Relaxed structures from a DFT study of these cases:
- an O vacancy with added NH near the interface of amorphous SiO2 on amorphous InGaZnO4 (model 2)
- an O vacancy near the interface of amorphous SiO2 on amorphous InGaZnO4 (model 2)

They can include metastable forms and reference structures, such as a clean host or a free molecule. Learned potentials proposed many of the starting structures, and made any amorphous part.

A periodic cell (Ga20HIn20NO149Si35Zn20, charge +3, net moment 1 μB), relaxed in r2SCAN:
246
Lattice="11 0 0 0 11 0 0 0 26.7144" pbc="T T T"
O 4.869 3.026 0
O 3.464 9.056 0.045
In 8.391 5.745 0.098
In 0.053 8.934 0.065
O 7.075 1.362 0.155
Zn 9.083 1.165 0.264
O 7.334 3.875 0.497
Zn 10.688 3.573 0.668
O 6.742 6.879 0.776
Zn 5.917 0.182 1.026
O 9.788 10.52 1.026
O 6.709 9.427 1.052
Ga 2.553 10.516 1.058
Zn 2.686 7.546 1.192
O 9.764 7.77 1.297
O 3.982 6.27 1.726
O 4.23 0.001 1.792
O 9.568 2.38 1.847
Zn 2.304 2.556 1.752
O 1.469 9.153 1.769
O 0.999 4.093 2.054
O 9.077 5.298 2.112
O 1.619 0.823 2.165
In 8.495 9.155 2.277
Zn 10.713 6.498 2.377
Zn 10.594 0.676 2.488
In 7.905 3.414 2.599
In 5.742 6.656 2.631
O 1.494 6.836 2.926
O 3.489 3.322 2.992
In 2.839 5.257 3.196
O 6.58 1.993 3.357
O 7.493 7.621 3.493
Ga 4.585 10.238 3.466
O 9.05 10.771 3.506
Ga 1.638 8.573 3.621
O 6.764 5.049 3.667
O 3.537 8.749 3.735
In 0.064 3.568 3.829
O 6.399 10.195 3.808
Ga 8.504 5.946 3.868
Zn 4.791 2.403 4.007
O 0.146 1.57 4.236
Zn 1.928 0.8 4.312
O 9.144 4.024 4.423
O 4.455 6.242 4.443
O 10.084 6.693 4.439
O 3.88 0.61 4.491
Ga 7.256 0.712 4.517
O 0.901 9.977 4.612
O 1.535 4.628 5.089
Zn 6.912 8.658 5.153
Zn 10.024 10.945 5.199
Ga 5.742 5.135 5.356
Ga 3.725 7.704 5.465
O 8.639 1.282 5.641
O 4.583 3.617 5.621
O 1.795 7.752 5.556
O 5.051 8.997 5.98
Ga 2.767 3.601 6.119
In 0.257 6.299 6.141
O 8.422 9.533 6.059
O 6.188 0.962 6.24
O 2.328 1.785 6.235
O 6.676 6.74 6.171
In 9.031 3.224 6.422
O 7.053 4.227 6.426
In 4.316 0.046 6.506
Ga 1.113 9.431 6.459
O 10.984 10.935 6.908
O 3.971 6.651 7.038
O 9.573 5.27 7.129
Zn 7.848 0.397 7.338
Zn 6.109 2.714 7.264
Ga 7.772 5.791 7.348
O 2.694 9.888 7.257
Ga 0.885 1.455 7.4
O 10.872 2.978 7.431
Zn 5.551 7.717 7.514
O 10.908 8.311 7.496
Ga 9.092 8.834 7.598
O 2.768 4.088 7.884
O 8.013 2.267 8.122
O 1.058 6.086 8.24
Ga 2.957 5.922 8.355
O 8.329 7.37 8.408
O 4.429 0.632 8.564
Zn 0.034 4.455 8.688
O 8.35 10.113 8.771
Zn 3.32 2.492 8.854
O 5.382 3.077 9.005
O 1.664 1.377 9.071
O 7.157 5.286 9.084
O 5.411 8.738 9.053
In 3.542 9.737 9.17
Ga 0.686 7.812 9.264
O 2.577 7.789 9.555
Ga 8.562 2.685 9.809
O 4.125 5.748 9.815
Ga 5.624 4.657 9.918
Ga 8.687 6.148 9.88
Zn 9.784 10.6 10.033
O 9.947 1.52 10.145
O 0.414 9.54 10.1
O 9.444 4.373 10.163
In 6.985 8.962 10.332
In 5.237 1.361 10.431
O 10.373 7.03 10.369
Ga 0.694 1.97 10.492
O 3.643 2.657 10.832
O 1.012 3.805 10.773
O 3.473 10.637 11.046
O 7.314 2.161 11.096
Ga 3.7 7.104 11.115
O 7.892 7.156 11.216
O 6.053 10.644 11.322
O 8.668 9.8 11.537
Ga 2.703 3.95 11.632
O 5.877 4.773 11.747
In 1.562 10.139 11.733
Zn 10.499 4.499 11.9
O 5.312 7.887 11.855
O 0.871 1.11 12.093
O 2.941 5.723 12.227
In 9.588 8.07 12.297
O 2.724 8.313 12.256
In 7.562 0.436 12.483
O 10.828 6.315 12.532
Zn 6.881 3.41 12.653
In 4.396 9.683 12.745
In 6.671 6.424 12.79
Zn 1.497 7.093 13.135
O 0.299 8.983 13.326
O 2.549 3.446 13.404
O 6.15 1.88 13.499
O 8.088 4.729 13.482
O 10.353 3.492 13.623
O 2.388 10.508 13.786
O 8.952 0.787 13.857
In 0.973 2.082 13.902
O 8.213 7.53 13.872
O 5.6 10.514 14.186
In 3.438 5.085 14.258
O 5.247 6.226 14.408
Si 1.102 9.857 14.492
Si 9.148 4.107 14.57
Si 5.596 1.027 14.775
O 0.126 0.077 14.968
O 2.102 6.538 15.012
Si 9.485 0.026 15.145
O 4.139 1.567 15.244
O 8.92 9.534 15.295
Si 8.149 8.133 15.382
O 8.3 3.063 15.463
O 3.98 8.233 15.615
O 9.807 5.109 15.682
Si 5.268 7.251 15.705
O 1.635 2.473 15.756
O 6.57 8.165 15.752
O 1.404 8.944 15.778
Si 2.47 7.769 16.038
O 6.587 1.185 16.061
Si 3.162 2.445 16.165
O 3.841 4.033 16.17
O 9.175 0.811 16.514
Si 7.97 1.888 16.523
O 8.85 7.307 16.565
O 5.084 6.255 16.968
Si 9.373 5.865 17.055
Si 4.637 4.779 17.441
O 2.468 7.456 17.609
O 3.217 2.009 17.71
O 5.905 3.909 17.84
O 8.219 5.094 17.884
O 7.958 2.453 18.037
O 10.573 6.128 18.108
O 0.84 0.793 18.401
Si 7.374 3.874 18.52
O 3.662 4.871 18.699
Si 2.076 1.815 18.822
O 10.033 9.737 19.108
Si 2.48 7.919 19.161
O 1.418 3.208 19.299
N 7.43 8.806 19.329
O 2.786 9.491 19.364
Si 10.92 0.046 19.494
Si 10.801 6.512 19.669
O 1.055 7.511 19.788
H 6.681 8.409 19.9
O 2.89 1.089 20.023
O 3.612 7.128 19.989
Si 8.993 8.892 20.029
O 9.787 1.085 20.093
O 7.324 3.949 20.133
Si 3.793 5.537 20.178
O 9.55 7.397 20.279
O 0.061 5.143 20.503
Si 2.522 10.601 20.524
Si 1.256 4.049 20.677
O 0.893 10.604 20.741
O 5.251 5.38 20.804
O 2.626 4.838 21.044
Si 6.489 4.541 21.4
O 8.783 9.948 21.437
Si 9.21 0.744 21.532
O 0.977 2.949 21.826
O 3.402 10.329 21.828
O 7.677 0.944 22.015
O 5.86 3.341 22.278
O 7.42 5.527 22.258
O 5.956 9.858 22.34
Si 7.439 10.401 22.544
O 10.204 1.169 22.685
Si 4.549 10.539 22.925
Si 0.316 2.278 23.123
O 4.982 1.057 23.261
O 8.272 7.817 23.338
O 9.754 5.789 23.508
Si 8.178 6.179 23.533
Si 5.357 2.599 23.602
O 10.589 3.417 23.97
O 8.084 10.235 23.999
O 1.36 1.499 24.087
O 4 3.25 24.247
O 4.001 9.824 24.247
O 1.19 5.532 24.339
Si 10.685 4.941 24.487
Si 8.814 8.833 24.501
O 6.527 2.738 24.734
O 3.245 7.282 24.756
O 10.36 8.998 24.833
O 7.541 5.763 24.929
Si 4.01 8.609 25.313
Si 2.183 6.227 25.412
O 5.589 8.289 25.498
Si 1.218 1.356 25.703
Si 3.585 3.468 25.794
O 8.141 8.378 25.907
O 3.029 4.953 26.048
O 10.217 4.937 26.062
O 1.542 10.866 26.224
O 10.806 1.907 26.255
O 2.401 2.41 26.332
Si 6.464 2.813 26.358
O 1.349 7.041 26.542
Si 6.705 8.252 26.63

A periodic cell (Ga20HIn20NO149Si35Zn20, charge +3, net moment 1 μB), relaxed in r2SCAN:
246
Lattice="11 0 0 0 11 0 0 0 26.7144" pbc="T T T"
In 8.32 5.75 0.048
In 0.028 9.077 0.143
O 3.513 9.087 0.171
Zn 9.026 1.224 0.266
O 6.979 1.45 0.259
O 7.237 3.948 0.544
Zn 10.703 3.581 0.606
O 6.656 6.879 0.731
O 6.781 9.466 0.921
Zn 5.872 0.145 1.002
Ga 2.554 10.55 1.141
O 9.735 10.623 1.097
Zn 2.65 7.57 1.227
O 9.744 7.908 1.363
Zn 2.329 2.581 1.7
O 3.927 6.235 1.686
O 4.222 0.07 1.848
O 9.554 2.451 1.827
O 1.453 9.207 1.842
O 1.006 4.101 2.001
O 9.061 5.37 2.064
O 1.611 0.884 2.204
In 8.433 9.235 2.318
Zn 10.678 6.589 2.371
Zn 10.557 0.748 2.518
In 7.883 3.451 2.603
In 5.687 6.649 2.593
O 1.469 6.858 2.935
O 3.466 3.315 3.011
In 2.8 5.256 3.182
O 6.594 2.038 3.425
O 7.434 7.644 3.456
Ga 4.584 10.252 3.5
O 6.744 5.074 3.637
O 9.001 10.846 3.558
Ga 1.631 8.596 3.659
O 3.545 8.749 3.722
In 0.048 3.61 3.777
Ga 8.476 5.997 3.829
O 6.41 10.213 3.765
Zn 4.781 2.393 4.013
O 0.114 1.618 4.237
Zn 1.916 0.849 4.332
O 9.139 4.074 4.396
O 4.419 6.233 4.418
O 10.046 6.745 4.43
O 3.875 0.61 4.535
Ga 7.3 0.717 4.516
O 0.904 10.019 4.644
O 1.517 4.649 5.069
Zn 6.905 8.661 5.137
Zn 10.031 10.98 5.234
Ga 5.725 5.144 5.324
Ga 3.723 7.699 5.457
O 4.579 3.618 5.631
O 1.799 7.779 5.551
O 8.645 1.322 5.697
O 5.051 9.003 5.957
O 8.407 9.551 6.032
Ga 2.751 3.631 6.107
In 0.233 6.337 6.124
O 6.645 6.739 6.118
O 6.196 0.946 6.249
O 2.286 1.826 6.215
In 9.023 3.273 6.409
O 7.041 4.233 6.391
In 4.338 0.018 6.532
Ga 1.108 9.465 6.481
O 10.991 10.968 6.947
O 3.986 6.663 7.035
O 9.54 5.318 7.126
Zn 6.094 2.718 7.202
Ga 7.729 5.808 7.319
O 2.702 9.89 7.279
Zn 7.865 0.425 7.363
Ga 0.867 1.507 7.404
O 10.838 3.017 7.447
O 10.879 8.314 7.446
Zn 5.564 7.739 7.508
Ga 9.059 8.832 7.576
O 2.811 4.091 7.881
O 7.945 2.314 8.144
O 1.071 6.081 8.174
Ga 2.965 5.946 8.36
O 8.182 7.413 8.356
O 4.418 0.657 8.59
Zn 0.001 4.508 8.7
Zn 3.375 2.486 8.828
O 8.378 10.131 8.756
O 5.372 3.085 8.971
O 5.42 8.794 9.028
O 1.697 1.474 9.057
O 7.168 5.244 9.057
Ga 0.667 7.813 9.232
In 3.519 9.712 9.198
O 2.576 7.742 9.545
Ga 8.576 2.695 9.828
O 4.133 5.729 9.823
Ga 8.706 6.165 9.816
Ga 5.646 4.672 9.94
O 0.524 9.584 10.018
Zn 9.832 10.558 10.025
O 9.96 1.504 10.088
O 9.47 4.373 10.155
O 10.322 7.064 10.22
In 7.017 8.91 10.32
In 5.257 1.265 10.486
Ga 0.679 2 10.485
O 3.756 2.712 10.778
O 1.045 3.821 10.78
O 7.317 2.114 11.082
Ga 3.695 7.078 11.141
O 3.518 10.631 11.07
O 7.881 7.104 11.181
O 6.105 10.572 11.346
O 8.737 9.726 11.504
Ga 2.73 3.955 11.616
In 1.575 10.116 11.744
O 5.904 4.724 11.754
Zn 10.568 4.653 11.91
O 5.312 7.848 11.85
O 0.915 1.105 12.052
O 2.974 5.694 12.25
In 9.665 7.945 12.251
O 2.721 8.282 12.273
In 7.631 0.358 12.48
Zn 6.923 3.364 12.671
O 10.815 6.3 12.801
In 6.704 6.391 12.784
In 4.408 9.624 12.79
Zn 1.489 7.048 13.2
O 0.318 9.049 13.298
O 2.65 3.363 13.357
O 6.179 1.812 13.473
O 8.111 4.713 13.474
O 10.371 3.453 13.575
O 9.036 0.756 13.825
O 8.191 7.56 13.826
O 2.443 10.502 13.785
In 0.976 2.077 13.861
O 5.663 10.451 14.196
In 3.48 5.023 14.268
O 5.298 6.171 14.408
Si 9.196 4.085 14.538
Si 1.151 9.845 14.486
Si 5.632 0.972 14.765
O 0.186 0.062 15.003
Si 9.54 0.003 15.135
O 2.202 6.477 15.075
O 4.157 1.477 15.214
O 8.934 9.53 15.291
O 8.313 3.036 15.407
Si 8.203 8.106 15.352
O 4.065 8.209 15.592
O 1.667 2.51 15.687
O 9.872 5.025 15.691
Si 5.325 7.191 15.706
O 1.473 8.895 15.741
O 6.646 8.073 15.822
Si 2.56 7.748 16.047
O 6.61 1.18 16.056
Si 3.178 2.36 16.128
O 3.926 3.917 16.155
O 9.203 0.803 16.489
Si 8.006 1.882 16.491
O 8.991 7.284 16.483
Si 9.444 5.842 17.024
O 5.087 6.183 16.954
Si 4.658 4.706 17.428
O 3.138 1.834 17.64
O 2.594 7.509 17.63
O 8.223 5.13 17.826
O 5.926 3.893 17.94
O 8.021 2.474 18
O 10.611 6.067 18.121
O 0.721 0.647 18.388
Si 7.446 3.89 18.489
O 3.607 4.776 18.628
Si 1.986 1.655 18.753
O 1.37 3.077 19.213
Si 2.584 7.869 19.206
O 9.823 9.63 19.267
O 3.008 9.387 19.534
Si 10.825 10.921 19.541
Si 10.903 6.427 19.676
O 1.13 7.463 19.755
O 2.843 1.003 19.965
O 3.623 6.963 20.035
O 7.479 4.008 20.123
Si 3.755 5.372 20.129
O 9.877 0.994 20.322
O 9.713 7.255 20.426
O 0.16 5.04 20.483
Si 1.264 3.858 20.624
Si 9.294 8.81 20.603
O 0.916 10.396 20.635
Si 2.519 10.544 20.566
O 5.24 5.205 20.708
O 2.671 4.588 21.017
N 7.654 8.61 21.241
Si 6.536 4.538 21.308
H 7.344 6.805 21.62
O 0.958 2.738 21.749
O 7.729 0.388 21.83
Si 9.355 0.459 21.764
O 9.755 9.827 21.845
O 3.124 10.501 22.041
O 7.351 5.876 22.08
Si 7.167 9.924 22.322
O 6.143 3.466 22.416
O 5.574 9.854 22.375
O 10.002 1.388 22.912
Si 4.363 10.694 23.033
O 4.91 1.214 23.206
Si 0.403 2.188 23.152
O 9.561 5.037 23.329
Si 8.296 6.007 23.545
O 8.906 7.497 23.451
Si 5.384 2.691 23.627
O 7.774 9.765 23.829
O 1.347 1.212 24.054
O 0.35 3.456 24.141
O 4.027 3.422 24.185
O 0.905 5.999 24.27
Si 10.731 4.891 24.442
Si 8.857 8.755 24.494
O 3.921 10.08 24.46
O 6.486 2.735 24.818
O 7.458 5.656 24.827
O 3.144 7.471 24.773
O 10.248 9.345 24.973
Si 2.03 6.43 25.361
Si 3.973 8.745 25.377
O 5.549 8.345 25.456
Si 1.193 1.309 25.676
Si 3.478 3.581 25.702
O 8.141 8.129 25.837
O 2.777 5.028 25.864
O 10.144 4.913 25.981
O 10.777 1.882 26.222
O 2.368 2.431 26.232
O 1.525 10.865 26.322
Si 6.35 2.882 26.426
O 1.273 7.178 26.586
Si 6.694 8.24 26.562
O 4.75 3.205 26.689

A periodic cell (Ga20HIn20NO149Si35Zn20, charge +3, net moment 1 μB), relaxed in r2SCAN:
246
Lattice="11 0 0 0 11 0 0 0 26.7144" pbc="T T T"
In 8.353 5.754 0.053
In 0.011 9.034 0.086
Zn 9.005 1.202 0.233
O 6.977 1.451 0.158
O 3.513 9.05 0.182
O 7.227 3.944 0.533
Zn 10.715 3.539 0.595
O 6.691 6.904 0.742
Zn 5.87 0.164 0.936
O 6.782 9.48 0.924
Ga 2.546 10.529 1.117
O 9.724 10.591 1.057
Zn 2.653 7.568 1.254
O 9.744 7.869 1.336
Zn 2.329 2.561 1.691
O 3.939 6.233 1.691
O 4.227 0.058 1.805
O 9.547 2.424 1.807
O 1.438 9.193 1.834
O 1.008 4.09 2.003
O 9.066 5.351 2.075
O 1.609 0.856 2.186
Zn 10.7 6.558 2.335
In 8.441 9.209 2.291
Zn 10.559 0.737 2.479
In 7.885 3.448 2.573
In 5.711 6.642 2.584
O 1.484 6.85 2.928
O 3.455 3.296 3.014
In 2.815 5.24 3.179
O 6.594 2.026 3.383
O 7.454 7.636 3.469
Ga 4.588 10.252 3.458
O 9.014 10.825 3.527
O 6.754 5.069 3.642
Ga 1.619 8.597 3.651
O 3.534 8.758 3.714
In 0.047 3.599 3.769
Ga 8.495 5.984 3.827
O 6.406 10.197 3.766
Zn 4.796 2.397 3.999
O 0.127 1.612 4.23
Zn 1.922 0.846 4.296
O 9.14 4.058 4.392
O 4.441 6.242 4.414
O 10.07 6.731 4.421
O 3.878 0.61 4.494
Ga 7.294 0.711 4.482
O 0.893 10.014 4.638
O 1.523 4.646 5.064
Zn 6.905 8.662 5.135
Zn 10.05 10.989 5.194
Ga 5.741 5.145 5.328
Ga 3.722 7.706 5.436
O 1.79 7.774 5.543
O 4.584 3.625 5.614
O 8.647 1.3 5.653
O 5.047 9.001 5.956
Ga 2.76 3.618 6.091
In 0.245 6.317 6.117
O 8.403 9.543 6.051
O 6.197 0.956 6.218
O 2.313 1.807 6.212
O 6.665 6.747 6.154
In 9.033 3.248 6.394
O 7.054 4.237 6.399
In 4.328 0.039 6.495
Ga 1.108 9.458 6.472
O 10.976 10.955 6.93
O 3.963 6.659 7.014
O 9.568 5.289 7.113
Zn 6.109 2.716 7.216
Zn 7.853 0.401 7.321
Ga 7.765 5.801 7.327
O 2.699 9.898 7.256
Ga 0.88 1.481 7.386
O 10.857 2.994 7.429
Zn 5.542 7.723 7.493
O 10.902 8.32 7.483
Ga 9.085 8.842 7.582
O 2.768 4.095 7.862
O 7.991 2.284 8.107
O 1.058 6.094 8.214
Ga 2.956 5.931 8.337
O 8.319 7.379 8.396
O 4.435 0.644 8.551
Zn 0.034 4.471 8.677
Zn 3.342 2.498 8.822
O 8.351 10.121 8.761
O 1.685 1.409 9.047
O 5.375 3.087 8.962
O 5.414 8.747 9.03
O 7.16 5.283 9.062
Ga 0.689 7.815 9.247
In 3.547 9.739 9.163
O 2.581 7.784 9.537
Ga 8.563 2.686 9.792
O 4.124 5.743 9.797
Ga 5.629 4.662 9.9
Ga 8.692 6.147 9.859
Zn 9.79 10.6 10.021
O 9.955 1.524 10.106
O 0.427 9.546 10.078
O 9.447 4.373 10.15
O 10.379 7.029 10.349
In 6.998 8.953 10.305
In 5.254 1.35 10.418
Ga 0.696 1.98 10.466
O 3.679 2.686 10.792
O 1.02 3.813 10.751
O 3.483 10.646 11.034
O 7.313 2.149 11.072
Ga 3.707 7.099 11.101
O 7.9 7.152 11.196
O 6.06 10.629 11.295
O 8.678 9.791 11.518
Ga 2.712 3.963 11.603
O 5.896 4.761 11.722
In 1.569 10.136 11.717
O 5.321 7.878 11.832
Zn 10.502 4.503 11.886
O 0.878 1.109 12.059
O 2.951 5.723 12.217
O 2.734 8.312 12.234
In 9.599 8.066 12.283
In 7.551 0.412 12.482
O 10.848 6.316 12.515
Zn 6.905 3.403 12.639
In 4.405 9.67 12.73
In 6.685 6.413 12.768
Zn 1.516 7.092 13.139
O 0.318 8.972 13.31
O 2.574 3.426 13.361
O 6.144 1.88 13.471
O 8.109 4.725 13.463
O 10.37 3.499 13.604
O 8.977 0.766 13.817
O 8.232 7.508 13.85
O 2.403 10.504 13.76
In 0.977 2.078 13.867
O 5.641 10.508 14.143
In 3.448 5.06 14.25
O 5.266 6.202 14.375
Si 1.123 9.848 14.476
Si 9.165 4.106 14.561
Si 5.6 1.018 14.748
O 0.143 0.066 14.944
O 2.132 6.529 15.011
Si 9.501 0.007 15.113
O 4.128 1.519 15.208
O 8.94 9.512 15.256
O 8.309 3.041 15.42
Si 8.175 8.107 15.362
O 4.017 8.222 15.568
O 1.641 2.496 15.704
O 9.82 5.09 15.69
Si 5.291 7.223 15.675
O 6.595 8.137 15.737
O 1.439 8.936 15.756
O 6.588 1.182 16.031
Si 2.512 7.769 16.029
Si 3.161 2.412 16.131
O 3.883 3.982 16.129
O 9.174 0.788 16.475
Si 7.981 1.874 16.49
O 8.871 7.29 16.549
O 5.095 6.218 16.927
Si 9.391 5.854 17.068
Si 4.652 4.742 17.413
O 2.551 7.498 17.602
O 3.177 1.946 17.659
O 5.919 3.89 17.85
O 8.226 5.079 17.877
O 7.984 2.435 17.998
O 10.576 6.13 18.13
O 0.765 0.774 18.384
Si 7.401 3.843 18.513
O 3.624 4.831 18.625
Si 2.035 1.76 18.783
Si 2.572 7.906 19.175
O 9.895 9.754 19.214
O 1.411 3.169 19.256
O 2.968 9.445 19.448
Si 10.863 0.052 19.53
Si 10.872 6.502 19.688
O 1.13 7.504 19.757
O 2.899 1.061 19.964
O 3.659 7.042 19.983
O 7.378 3.88 20.123
Si 3.795 5.446 20.126
O 9.898 1.115 20.307
O 9.689 7.39 20.391
O 0.129 5.118 20.497
Si 9.329 8.958 20.547
Si 2.545 10.591 20.526
O 0.941 10.512 20.629
Si 1.273 3.971 20.655
O 5.268 5.249 20.685
H 6.958 8.313 20.66
O 2.664 4.732 21.02
N 7.638 8.994 20.98
Si 6.492 4.461 21.354
Si 9.382 0.587 21.755
O 1.002 2.848 21.788
O 9.762 9.957 21.798
O 7.754 0.544 21.875
O 3.172 10.457 21.983
O 7.331 5.522 22.214
O 5.863 3.278 22.255
Si 7.206 10.063 22.317
O 5.623 9.887 22.416
O 10.039 1.49 22.912
Si 4.342 10.638 23.056
Si 0.45 2.258 23.175
O 4.82 1.141 23.377
O 9.605 5.055 23.388
O 8.75 7.467 23.363
Si 8.231 5.92 23.495
Si 5.278 2.664 23.61
O 7.856 9.82 23.785
O 1.367 1.221 24.045
O 3.933 3.404 24.195
O 0.413 3.479 24.219
O 0.931 6.012 24.297
Si 8.853 8.697 24.417
O 3.833 9.958 24.424
Si 10.754 4.912 24.486
O 6.434 2.824 24.753
O 3.2 7.366 24.835
O 7.511 5.658 24.89
O 10.295 9.194 24.881
Si 2.039 6.384 25.413
Si 3.977 8.68 25.392
O 5.567 8.365 25.46
Si 1.187 1.274 25.666
Si 3.447 3.542 25.726
O 8.152 8.181 25.816
O 10.199 4.922 26.038
O 2.731 4.972 25.95
O 10.767 1.837 26.213
O 2.36 2.374 26.269
O 1.509 10.819 26.298
Si 6.345 2.906 26.37
O 1.283 7.161 26.621
Si 6.719 8.255 26.555
O 4.741 3.178 26.684

A periodic cell (Ga20HIn20NO149Si35Zn20, charge +3, net moment 1 μB), relaxed in r2SCAN:
246
Lattice="11 0 0 0 11 0 0 0 26.7144" pbc="T T T"
In 8.335 5.747 0.037
In 0.025 9.059 0.113
O 6.973 1.449 0.201
O 3.537 9.083 0.197
Zn 9.01 1.212 0.254
O 7.233 3.945 0.54
Zn 10.709 3.559 0.616
O 6.677 6.898 0.728
O 6.822 9.488 0.899
Zn 5.87 0.148 0.973
Ga 2.552 10.54 1.144
O 9.75 10.614 1.076
Zn 2.665 7.583 1.26
O 9.745 7.9 1.351
Zn 2.33 2.57 1.716
O 3.936 6.232 1.69
O 4.226 0.08 1.841
O 9.545 2.436 1.818
O 1.447 9.206 1.849
O 1.008 4.091 2.016
O 9.063 5.366 2.065
O 1.606 0.872 2.211
In 8.446 9.233 2.311
Zn 10.688 6.58 2.353
Zn 10.549 0.74 2.508
In 7.882 3.453 2.591
In 5.701 6.647 2.582
O 1.47 6.853 2.944
O 3.459 3.306 3.032
In 2.804 5.252 3.179
O 6.598 2.035 3.415
O 7.441 7.645 3.454
Ga 4.582 10.255 3.49
O 6.746 5.074 3.635
O 8.992 10.847 3.55
Ga 1.624 8.597 3.662
O 3.541 8.752 3.718
In 0.048 3.61 3.788
Ga 8.482 5.997 3.823
O 6.404 10.208 3.765
Zn 4.788 2.385 4.014
O 0.105 1.611 4.225
Zn 1.91 0.845 4.337
O 9.136 4.072 4.395
O 4.42 6.231 4.415
O 10.051 6.744 4.427
O 3.87 0.607 4.533
Ga 7.311 0.711 4.499
O 0.897 10.019 4.648
O 1.515 4.65 5.074
Zn 6.903 8.66 5.13
Zn 10.027 10.975 5.231
Ga 5.725 5.145 5.32
Ga 3.721 7.696 5.45
O 4.583 3.612 5.635
O 1.798 7.781 5.553
O 8.643 1.323 5.696
O 5.049 8.997 5.954
O 8.402 9.551 6.031
Ga 2.751 3.626 6.101
In 0.232 6.338 6.12
O 6.643 6.74 6.116
O 6.194 0.946 6.24
O 2.267 1.828 6.206
In 9.013 3.274 6.405
O 7.037 4.234 6.392
In 4.344 0.007 6.526
Ga 1.103 9.466 6.483
O 3.983 6.657 7.028
O 10.983 10.964 6.952
O 9.535 5.321 7.128
Zn 6.08 2.717 7.189
Ga 7.723 5.809 7.319
O 2.698 9.894 7.274
Zn 7.859 0.422 7.352
Ga 0.856 1.505 7.405
O 10.873 8.311 7.444
O 10.821 3.012 7.453
Zn 5.558 7.737 7.503
Ga 9.054 8.83 7.573
O 2.811 4.084 7.876
O 7.928 2.313 8.144
O 1.069 6.077 8.169
Ga 2.961 5.939 8.351
O 8.172 7.417 8.36
O 4.41 0.662 8.582
Zn 10.986 4.513 8.693
Zn 3.367 2.48 8.824
O 8.372 10.133 8.751
O 5.375 3.083 8.97
O 5.413 8.798 9.019
O 1.687 1.475 9.058
O 7.163 5.244 9.058
Ga 0.661 7.81 9.228
In 3.51 9.713 9.191
O 2.572 7.742 9.537
Ga 8.57 2.698 9.825
O 4.128 5.727 9.815
Ga 8.702 6.165 9.815
Ga 5.642 4.673 9.94
O 0.525 9.585 10.01
Zn 9.832 10.555 10.012
O 9.949 1.502 10.091
O 9.464 4.373 10.155
O 10.318 7.062 10.216
In 7.017 8.906 10.305
In 5.25 1.262 10.48
Ga 0.667 2.005 10.483
O 3.758 2.72 10.772
O 1.038 3.823 10.783
O 7.311 2.118 11.077
Ga 3.684 7.081 11.126
O 3.51 10.64 11.059
O 7.875 7.101 11.181
O 6.102 10.568 11.333
O 8.736 9.72 11.493
Ga 2.724 3.955 11.613
In 1.567 10.124 11.738
O 5.893 4.725 11.757
O 5.302 7.846 11.833
Zn 10.568 4.666 11.91
O 0.91 1.113 12.053
O 2.961 5.7 12.236
In 9.658 7.939 12.249
O 2.712 8.287 12.26
In 7.635 0.362 12.453
Zn 6.909 3.363 12.672
O 10.794 6.3 12.825
In 6.689 6.396 12.781
In 4.4 9.623 12.767
Zn 1.47 7.06 13.184
O 0.315 9.055 13.292
O 2.64 3.378 13.359
O 6.175 1.796 13.454
O 8.088 4.709 13.493
O 10.357 3.45 13.577
O 9.014 0.718 13.829
O 8.174 7.561 13.826
O 2.441 10.504 13.78
In 0.971 2.084 13.863
O 5.62 10.444 14.191
In 3.465 5.052 14.254
O 5.275 6.212 14.404
Si 9.179 4.07 14.541
Si 1.148 9.852 14.479
Si 5.616 0.965 14.747
O 0.185 0.072 14.992
O 2.181 6.494 15.072
Si 9.541 10.977 15.133
O 4.159 1.517 15.203
O 8.985 9.486 15.315
O 8.306 3.006 15.401
Si 8.18 8.1 15.352
O 4.037 8.229 15.626
O 1.659 2.511 15.693
O 9.849 4.999 15.715
Si 5.308 7.224 15.708
O 1.451 8.911 15.748
O 6.618 8.127 15.802
O 6.603 1.142 16.034
Si 3.179 2.4 16.114
O 3.896 3.969 16.143
Si 2.531 7.757 16.051
O 9.195 0.772 16.487
Si 7.993 1.845 16.476
O 8.896 7.236 16.504
Si 9.388 5.808 17.035
O 5.101 6.21 16.956
Si 4.661 4.731 17.418
O 3.174 1.906 17.639
O 2.534 7.501 17.639
O 5.923 3.871 17.853
O 8.24 5.068 17.901
O 7.994 2.417 17.986
O 10.567 6.112 18.128
O 0.756 0.738 18.394
Si 7.405 3.817 18.5
O 3.643 4.816 18.646
Si 2.04 1.724 18.762
O 1.413 3.135 19.247
Si 2.56 7.914 19.2
O 9.907 9.689 19.283
O 2.997 9.432 19.493
Si 10.876 0.026 19.558
Si 10.963 6.434 19.64
O 1.057 7.584 19.751
O 2.905 1.052 19.957
O 7.386 3.862 20.113
Si 3.813 5.417 20.148
O 3.55 6.995 20.057
O 9.899 1.073 20.337
O 0.207 5.101 20.499
O 9.688 7.31 20.488
Si 9.3 9.033 20.644
O 0.962 10.493 20.639
Si 2.565 10.593 20.551
Si 1.328 3.903 20.663
O 5.298 5.284 20.696
H 8.978 6.781 20.917
O 2.723 4.633 21.045
N 7.651 8.853 21.087
Si 6.535 4.497 21.341
Si 9.389 0.583 21.806
O 1 2.801 21.788
O 7.767 0.503 21.891
O 9.849 9.96 21.881
O 3.156 10.491 22.021
O 7.479 5.57 22.103
O 5.928 3.37 22.316
Si 7.19 10.02 22.326
O 5.606 9.925 22.42
O 10.028 1.518 22.944
Si 4.345 10.686 23.073
Si 0.458 2.256 23.201
O 4.816 1.202 23.334
O 8.814 7.461 23.344
O 9.649 5.058 23.378
Si 8.27 5.914 23.487
Si 5.298 2.705 23.631
O 7.84 9.775 23.797
O 1.366 1.218 24.068
O 3.955 3.445 24.215
O 0.461 3.502 24.214
O 0.949 6.038 24.303
Si 8.87 8.685 24.429
Si 10.787 4.925 24.496
O 3.86 10.023 24.456
O 6.443 2.803 24.786
O 7.509 5.626 24.843
O 3.203 7.417 24.835
O 10.293 9.21 24.906
Si 2.056 6.422 25.42
Si 3.991 8.724 25.404
O 5.579 8.386 25.454
Si 1.192 1.294 25.691
Si 3.455 3.572 25.745
O 8.159 8.114 25.8
O 10.199 4.932 26.032
O 2.746 5.007 25.955
O 10.768 1.866 26.215
O 2.363 2.403 26.277
O 1.517 10.842 26.324
Si 6.343 2.897 26.4
Si 6.729 8.252 26.549
O 1.291 7.19 26.623
O 4.743 3.193 26.705
